Relaxed structures from a DFT study of these cases:
- C in place of one Mo atom 0.6 Å below the Si-terminated Mo3Si(110) surface
- C in place of one Mo atom 1.5 Å below the Si-terminated Mo3Si(110) surface
- C in place of one Mo atom 2.4 Å below the Si-terminated Mo3Si(110) surface
- C in place of one Mo atom 4.1 Å below the Si-terminated Mo3Si(110) surface

They can include metastable forms, forms that only their symmetry keeps from distorting, and reference structures, such as a clean host or a free molecule. Many lattices were held, and may come from another functional. Learned potentials proposed many of the starting structures, and made any amorphous part.

A slab (1 C, 35 Mo and 16 Si atoms), relaxed in rev-vdW-DF2 with the first 16 atoms held:
52
Lattice="8.4742 0 0 -2.8247 7.9895 0 0 0 23.9" pbc="T T F"
Si 0 0 5.5
Si 4.237 0 5.5
Si -1.412 3.995 5.5
Si 2.825 3.995 5.5
Mo 6.356 1.498 6.365
Mo 0.706 2.497 6.365
Mo 0.706 5.493 6.365
Mo 3.531 6.491 6.365
Mo 2.119 0 7.23
Mo 3.531 1.997 7.23
Mo 4.943 3.995 7.23
Mo -2.119 5.992 7.23
Mo 7.768 0.499 8.095
Mo -0.706 3.495 8.095
Mo 2.119 4.494 8.095
Mo 2.119 7.49 8.095
Si 1.414 2.009 8.937
Si 5.644 2 8.947
Si -0.001 5.991 8.922
Si 4.23 5.99 8.933
Mo 3.514 0.513 9.829
Mo 3.569 3.471 9.849
Mo 6.342 4.511 9.829
Mo -2.098 7.484 9.812
Mo 2.102 5.996 10.639
Mo 6.343 0.006 10.676
Mo 7.746 2.014 10.672
Mo 0.7 4.001 10.662
Mo 2.114 1.512 11.545
Mo 4.924 5.509 11.533
Mo -0.707 6.5 11.533
Mo 4.992 2.48 11.627
Si 0.03 0.034 12.312
Si 4.253 0.043 12.42
Si 2.799 3.969 12.39
Si 7.023 4.021 12.422
Mo 3.367 6.455 13.21
Mo 0.586 2.565 13.255
Mo 0.741 5.44 13.252
Mo 6.593 1.31 13.496
Mo 2.119 0.027 14.091
Mo 3.514 2.048 14.112
Mo 4.947 4.022 14.091
Mo 6.224 6.163 14.162
C 4.252 7.648 14.687
Mo -0.841 3.623 15.035
Mo 2.133 4.48 15.049
Mo 1.978 7.625 15.055
Si 1.302 2.105 15.593
Si 0.022 6.001 15.636
Si 5.599 2.083 15.705
Si 4.097 6.053 15.709

A slab (1 C, 35 Mo and 16 Si atoms), relaxed in rev-vdW-DF2 with the first 16 atoms held:
52
Lattice="8.4742 0 0 -2.8247 7.9895 0 0 0 23.9" pbc="T T F"
Si 0 0 5.5
Si 4.237 0 5.5
Si -1.412 3.995 5.5
Si 2.825 3.995 5.5
Mo 6.356 1.498 6.365
Mo 0.706 2.497 6.365
Mo 0.706 5.493 6.365
Mo 3.531 6.491 6.365
Mo 2.119 0 7.23
Mo 3.531 1.997 7.23
Mo 4.943 3.995 7.23
Mo -2.119 5.992 7.23
Mo 7.768 0.499 8.095
Mo -0.706 3.495 8.095
Mo 2.119 4.494 8.095
Mo 2.119 7.49 8.095
Si 1.412 2.002 8.929
Si 5.662 1.993 8.935
Si -0.002 5.992 8.931
Si 4.232 5.992 8.936
Mo 3.518 0.512 9.833
Mo 3.555 3.478 9.817
Mo 6.338 4.505 9.834
Mo -2.108 7.481 9.835
Mo -0.69 1.986 10.677
Mo 0.695 4.001 10.668
Mo 2.111 6.004 10.675
Mo 3.538 7.989 10.681
Mo 4.965 2.491 11.544
Mo 4.934 5.498 11.547
Mo 2.137 1.498 11.553
Mo -0.72 6.487 11.551
Si 4.22 0.052 12.448
Si 2.833 3.996 12.356
Si 7.02 3.975 12.439
Si -2.789 7.93 12.488
Mo 0.649 2.581 13.246
Mo 0.76 5.451 13.25
Mo 6.468 1.431 13.258
Mo 3.422 6.535 13.309
Mo 2.15 0.046 14.072
Mo 3.786 2.363 14.132
Mo 6.138 5.726 14.134
C 4.262 4.742 14.606
Mo 1.962 7.64 15.029
Mo 7.918 0.502 15.064
Mo -0.7 3.509 15.06
Mo 2.195 4.561 15.066
Si 1.533 2.078 15.573
Si -0.09 6.006 15.571
Si 5.814 1.942 15.671
Si 4.12 6.237 15.819

A slab (1 C, 35 Mo and 16 Si atoms), relaxed in rev-vdW-DF2 with the first 16 atoms held:
52
Lattice="8.4742 0 0 -2.8247 7.9895 0 0 0 23.9" pbc="T T F"
Si 0 0 5.5
Si 4.237 0 5.5
Si -1.412 3.995 5.5
Si 2.825 3.995 5.5
Mo 6.356 1.498 6.365
Mo 0.706 2.497 6.365
Mo 0.706 5.493 6.365
Mo 3.531 6.491 6.365
Mo 2.119 0 7.23
Mo 3.531 1.997 7.23
Mo 4.943 3.995 7.23
Mo -2.119 5.992 7.23
Mo 7.768 0.499 8.095
Mo -0.706 3.495 8.095
Mo 2.119 4.494 8.095
Mo 2.119 7.49 8.095
Si 1.407 2.018 8.932
Si 0 5.992 8.916
Si 4.215 5.99 8.932
Si 5.64 2.004 8.959
Mo 3.51 0.527 9.82
Mo 6.323 4.505 9.82
Mo -2.105 7.481 9.798
Mo 3.58 3.461 9.879
Mo 0.69 4.011 10.644
Mo 2.098 6.001 10.644
Mo 6.329 0.011 10.692
Mo 7.748 2.019 10.692
Mo 2.083 1.533 11.53
Mo 4.898 5.514 11.53
Mo -0.703 6.49 11.518
Mo 5.083 2.398 11.705
Si 2.801 4.011 12.35
Si -2.78 7.958 12.302
Si 4.138 0.025 12.393
Si 7.005 4.08 12.393
C 6.905 1.113 12.736
Mo 0.548 2.618 13.224
Mo 3.364 6.599 13.224
Mo 0.758 5.456 13.258
Mo 2.053 0.049 14.076
Mo 3.359 2.084 14.054
Mo 4.805 4.128 14.054
Mo 6.287 6.038 14.076
Si 5.857 1.851 14.348
Mo 7.805 0.473 14.699
Mo -0.825 3.656 14.973
Mo 1.928 7.549 14.973
Mo 2.166 4.46 15.078
Si 1.188 2.073 15.621
Si 0.007 5.987 15.622
Si 4.091 6.178 15.621

A slab (1 C, 35 Mo and 16 Si atoms), relaxed in rev-vdW-DF2 with the first 16 atoms held:
52
Lattice="8.4742 0 0 -2.8247 7.9895 0 0 0 23.9" pbc="T T F"
Si 0 0 5.5
Si 4.237 0 5.5
Si -1.412 3.995 5.5
Si 2.825 3.995 5.5
Mo 6.356 1.498 6.365
Mo 0.706 2.497 6.365
Mo 0.706 5.493 6.365
Mo 3.531 6.491 6.365
Mo 2.119 0 7.23
Mo 3.531 1.997 7.23
Mo 4.943 3.995 7.23
Mo -2.119 5.992 7.23
Mo 7.768 0.499 8.095
Mo -0.706 3.495 8.095
Mo 2.119 4.494 8.095
Mo 2.119 7.49 8.095
Si 1.418 2.023 8.926
Si -0.007 5.992 8.921
Si 4.213 5.987 8.934
Si 5.636 2.002 8.957
Mo 3.504 0.527 9.824
Mo 6.318 4.492 9.824
Mo -2.113 7.485 9.798
Mo 3.588 3.449 9.892
Mo -0.711 2.035 10.637
Mo 0.684 4.032 10.646
Mo 2.094 6.019 10.635
Mo 6.34 0.042 10.708
Mo 2.085 1.534 11.531
Mo 4.897 5.515 11.525
Mo -0.758 6.497 11.528
Mo 5.073 2.409 11.77
Si -0.013 0.079 12.321
Si 2.788 4.007 12.335
Si 4.099 0.01 12.373
Si 6.994 4.013 12.407
C 6.025 0.713 13.114
Mo 0.575 2.628 13.231
Mo 3.344 6.539 13.201
Mo 0.726 5.459 13.251
Mo 2.039 0.078 14.072
Mo 3.298 2.151 14.122
Mo 4.781 4.154 14.072
Mo 6.274 6.068 14.065
Mo 7.68 0.492 14.683
Si 5.752 1.951 14.718
Mo -0.82 3.65 14.974
Mo 1.912 7.587 14.951
Mo 2.108 4.49 15.098
Si 1.138 2.053 15.638
Si -0.021 6.033 15.61
Si 4.063 6.182 15.609

A slab (1 C, 35 Mo and 16 Si atoms), relaxed in rev-vdW-DF2 with the first 16 atoms held:
52
Lattice="8.4742 0 0 -2.8247 7.9895 0 0 0 23.9" pbc="T T F"
Si 0 0 5.5
Si 4.237 0 5.5
Si -1.412 3.995 5.5
Si 2.825 3.995 5.5
Mo 6.356 1.498 6.365
Mo 0.706 2.497 6.365
Mo 0.706 5.493 6.365
Mo 3.531 6.491 6.365
Mo 2.119 0 7.23
Mo 3.531 1.997 7.23
Mo 4.943 3.995 7.23
Mo -2.119 5.992 7.23
Mo 7.768 0.499 8.095
Mo -0.706 3.495 8.095
Mo 2.119 4.494 8.095
Mo 2.119 7.49 8.095
Si 5.627 1.993 8.91
Si 1.434 2.058 8.915
Si -0.012 5.999 8.913
Si 4.189 5.958 8.923
Mo 3.466 0.549 9.805
Mo 6.312 4.521 9.825
Mo -2.136 7.494 9.798
Mo 3.728 3.4 10.064
Mo 6.31 0.04 10.611
Mo 7.759 2.002 10.593
Mo 0.651 4.031 10.632
Mo 2.066 6.034 10.638
Mo 2.029 1.548 11.508
Mo 4.867 5.617 11.525
Mo -0.774 6.561 11.521
C 5.231 3.458 11.725
Si 4.121 0.117 12.345
Si 8.316 0.117 12.402
Si 2.669 4.034 12.382
Si -1.433 4.133 12.362
Mo 6.07 1.709 12.888
Mo 0.481 2.636 13.203
Mo 0.706 5.55 13.238
Mo 3.331 6.658 13.198
Mo 4.776 4.116 13.963
Mo 1.977 0.095 14.058
Mo 3.322 2.11 14.097
Mo 6.227 6.096 14.075
Mo 7.613 0.628 14.878
Mo -0.918 3.664 14.98
Mo 2.057 4.556 15.041
Mo 1.902 7.665 14.989
Si 5.583 2.069 15.396
Si 1.163 2.136 15.587
Si -0.066 6.058 15.602
Si 4.04 6.18 15.566

A slab (1 C, 35 Mo and 16 Si atoms), relaxed in rev-vdW-DF2 with the first 16 atoms held:
52
Lattice="8.4742 0 0 -2.8247 7.9895 0 0 0 23.9" pbc="T T F"
Si 0 0 5.5
Si 4.237 0 5.5
Si -1.412 3.995 5.5
Si 2.825 3.995 5.5
Mo 6.356 1.498 6.365
Mo 0.706 2.497 6.365
Mo 0.706 5.493 6.365
Mo 3.531 6.491 6.365
Mo 2.119 0 7.23
Mo 3.531 1.997 7.23
Mo 4.943 3.995 7.23
Mo -2.119 5.992 7.23
Mo 7.768 0.499 8.095
Mo -0.706 3.495 8.095
Mo 2.119 4.494 8.095
Mo 2.119 7.49 8.095
Si 5.634 2.012 8.932
Si 1.431 2.058 8.927
Si -0.014 5.998 8.909
Si 4.185 5.957 8.916
Mo 3.469 0.525 9.795
Mo 6.298 4.55 9.801
Mo -2.135 7.512 9.8
Mo 3.698 3.371 10.088
Mo 6.313 0.028 10.617
Mo 7.733 2.024 10.62
Mo 0.653 4.035 10.635
Mo 2.067 6.027 10.625
Mo 2.051 1.537 11.535
Mo 4.885 5.598 11.498
Mo -0.786 6.544 11.506
C 4.111 2.736 12.141
Si 4.129 0.019 12.338
Si 6.959 4.08 12.33
Si 8.316 0.116 12.399
Si 2.669 4.137 12.408
Mo 6.03 1.723 12.874
Mo 0.473 2.616 13.196
Mo 0.644 5.517 13.247
Mo 3.338 6.654 13.199
Mo 4.789 4.126 14.026
Mo 1.963 0.088 14.064
Mo 3.332 2.096 14.068
Mo 6.214 6.091 14.053
Mo 7.607 0.58 14.886
Mo -0.93 3.649 14.979
Mo 2.038 4.534 15.04
Mo 1.888 7.627 14.981
Si 5.587 2.025 15.393
Si 1.141 2.109 15.585
Si -0.091 6.042 15.613
Si 4.035 6.151 15.576
